Relaxed surfaces of NbTiAs2 (P21/m)

Miller indices refer to the conventional cell with roughly a = 6.3 Å, b = 3.5 Å, c = 6.3 Å, beta = 90.3°. A slab's termination, or an adsorbate's site, needn't be the most stable one. Unless it was free, the lattice is the bulk crystal's, which may come from another functional.

A (001) slab (16 As, 8 Nb and 8 Ti atoms), relaxed in r2SCAN:
32
Lattice="3.5778 0 0 0 12.5905 0 0 0 26.5052" pbc="T T F"
As 2.683 1.443 7.409
As 2.683 7.738 7.409
Ti 0.894 2.972 8.407
Ti 0.894 9.267 8.407
Nb 0.894 0.086 8.895
Nb 0.894 6.382 8.895
As 2.683 4.527 9.426
As 2.683 10.822 9.426
As 0.894 1.844 10.717
As 0.894 8.14 10.717
Nb 2.683 0.045 11.314
Nb 2.683 6.34 11.314
Ti 2.683 3.256 11.924
Ti 2.683 9.551 11.924
As 0.894 4.956 12.747
As 0.894 11.251 12.747
As 2.683 1.471 13.758
As 2.683 7.767 13.758
Ti 0.894 3.171 14.581
Ti 0.894 9.467 14.581
Nb 0.894 0.088 15.191
Nb 0.894 6.383 15.191
As 2.683 4.583 15.788
As 2.683 10.878 15.788
As 0.894 1.901 17.079
As 0.894 8.196 17.079
Nb 2.683 0.046 17.61
Nb 2.683 6.341 17.61
Ti 2.683 3.456 18.098
Ti 2.683 9.751 18.098
As 0.894 4.985 19.096
As 0.894 11.28 19.096

A (011) slab (32 As, 16 Nb and 16 Ti atoms), relaxed in r2SCAN:
64
Lattice="9.613 0 0 -1.4255 9.5649 0 0 0 26.2398" pbc="T T F"
As -0.165 2.414 7.341
As 3.929 7.196 7.341
As 6.474 4.568 7.446
As 0.955 9.35 7.446
Ti 8.778 4.659 8.379
Ti 3.259 9.441 8.379
Nb 9.581 0.168 8.536
Nb 4.062 4.951 8.536
Ti 2.133 2.048 8.615
Ti 6.227 6.83 8.615
Nb 7.264 2.189 8.728
Nb 1.745 6.972 8.728
As 4.634 2.351 9.282
As -0.885 7.133 9.282
As 1.645 4.481 9.4
As 5.739 9.264 9.4
As 8.137 3.689 10.592
As 2.618 8.472 10.592
As 1.028 0.966 10.658
As 5.122 5.748 10.658
Nb 8.06 1.235 11.371
Ti 3.417 1.286 11.435
Nb 2.541 6.018 11.371
Ti 7.511 6.068 11.435
Ti 0.939 3.317 11.724
Nb 5.814 3.272 11.698
Nb 0.294 8.054 11.698
Ti 5.033 8.1 11.724
As 5.804 0.882 12.633
As 3.302 3.611 12.587
As 0.285 5.665 12.633
As 7.396 8.393 12.587
As 2.67 0.035 13.607
As 6.763 4.817 13.607
As 9.266 2.089 13.653
As 3.746 6.871 13.653
Ti 2.016 2.382 14.516
Nb 6.754 2.427 14.542
Nb 1.235 7.21 14.542
Ti 6.11 7.165 14.516
Ti -0.462 4.414 14.804
Ti 3.632 9.196 14.804
Nb 4.507 4.464 14.869
Nb -1.012 9.247 14.869
As 4.431 2.01 15.648
As 1.927 4.734 15.581
As 8.525 6.792 15.648
As 6.021 9.516 15.581
As 1.31 1.218 16.84
As 5.404 6 16.84
As 7.933 3.349 16.958
As 2.414 8.131 16.958
Nb 5.304 3.51 17.512
Nb -0.216 8.293 17.512
Ti 0.821 3.652 17.624
Ti 4.915 8.434 17.624
Nb 8.506 0.749 17.704
Nb 2.987 5.531 17.704
Ti 3.79 1.04 17.861
Ti 7.884 5.823 17.861
As 6.094 1.132 18.794
As 0.574 5.914 18.794
As 3.12 3.286 18.898
As 7.213 8.068 18.898

A (101) slab (16 As, 8 Nb and 8 Ti atoms), relaxed in r2SCAN:
32
Lattice="3.5778 0 0 0 8.9223 0 0 0 31.6162" pbc="T T F"
As 0.894 8.023 7.374
As 0.894 2.975 8.076
Nb 2.683 0.876 8.222
Ti 0.894 5.569 8.261
Ti 2.683 3.523 9.922
As 2.683 6.082 9.986
Nb 0.894 8.11 9.988
As 2.683 0.953 10.752
As 0.894 3.545 11.85
Ti 0.894 0.93 12.654
Nb 2.683 5.282 12.663
As 0.894 7.303 12.681
Nb 0.894 3.549 14.438
As 2.683 1.531 14.462
Ti 2.683 7.9 14.5
As 2.683 5.281 15.236
As 0.894 7.951 16.38
Ti 0.894 5.332 17.116
Nb 2.683 0.76 17.178
As 0.894 2.779 17.155
As 2.683 5.928 18.935
Ti 2.683 3.379 18.962
Nb 0.894 7.95 18.954
As 2.683 0.764 19.767
As 0.894 3.357 20.864
Nb 2.683 5.122 21.628
As 0.894 7.15 21.63
Ti 0.894 0.786 21.694
Nb 0.894 3.433 23.394
Ti 2.683 7.662 23.355
As 2.683 1.334 23.54
As 2.683 5.209 24.242

A (10-1) slab (16 As, 8 Nb and 8 Ti atoms), relaxed in r2SCAN:
32
Lattice="3.5778 0 0 0 8.9843 0 0 0 31.34" pbc="T T F"
As 0.894 0.91 7.463
As 0.894 6.102 7.866
Ti 2.683 8.061 8.027
Nb 0.894 3.517 8.258
Nb 2.683 5.39 9.71
As 2.683 2.837 9.947
Ti 0.894 0.943 9.99
As 2.683 8.092 10.541
As 0.894 5.466 11.802
Ti 2.683 3.671 12.486
As 0.894 1.766 12.577
Nb 0.894 8.161 12.581
Nb 2.683 0.995 14.309
As 2.683 7.408 14.339
Ti 0.894 5.519 14.37
As 2.683 3.726 15.027
As 0.894 1.018 16.313
Nb 0.894 3.749 17.031
As 0.894 6.32 17.001
Ti 2.683 8.209 16.97
As 2.683 2.977 18.763
Nb 2.683 5.566 18.759
Ti 0.894 1.073 18.854
As 2.683 8.262 19.538
As 0.894 5.636 20.799
Ti 2.683 3.8 21.35
As 0.894 1.907 21.393
Nb 0.894 8.338 21.63
Nb 2.683 1.226 23.082
Ti 0.894 5.665 23.313
As 2.683 7.625 23.474
As 2.683 3.832 23.876
